Relaxed crystal structures

Li3As (Fm-3m), relaxed in r2SCAN:
{"group": "Fm-3m", "cell": {"a": 6.108}, "sites": [["As", "4a", 0, 0, 0], ["Li", "4b", 0.5, 0.5, 0.5], ["Li", "8c", 0.25, 0.25, 0.25]]}

Li4MgAs2 (R3m), relaxed in r2SCAN:
{"group": "R3m", "cell": {"a": 4.328, "c": 21.406}, "sites": [["As", "3a", 0, 0, 0], ["As", "3a", 0, 0, 0.5076], ["Mg", "3a", 0, 0, 0.1229], ["Li", "3a", 0, 0, 0.382], ["Li", "3a", 0, 0, 0.6423], ["Li", "3a", 0, 0, 0.8775], ["Li", "3a", 0, 0, 0.2632]]}
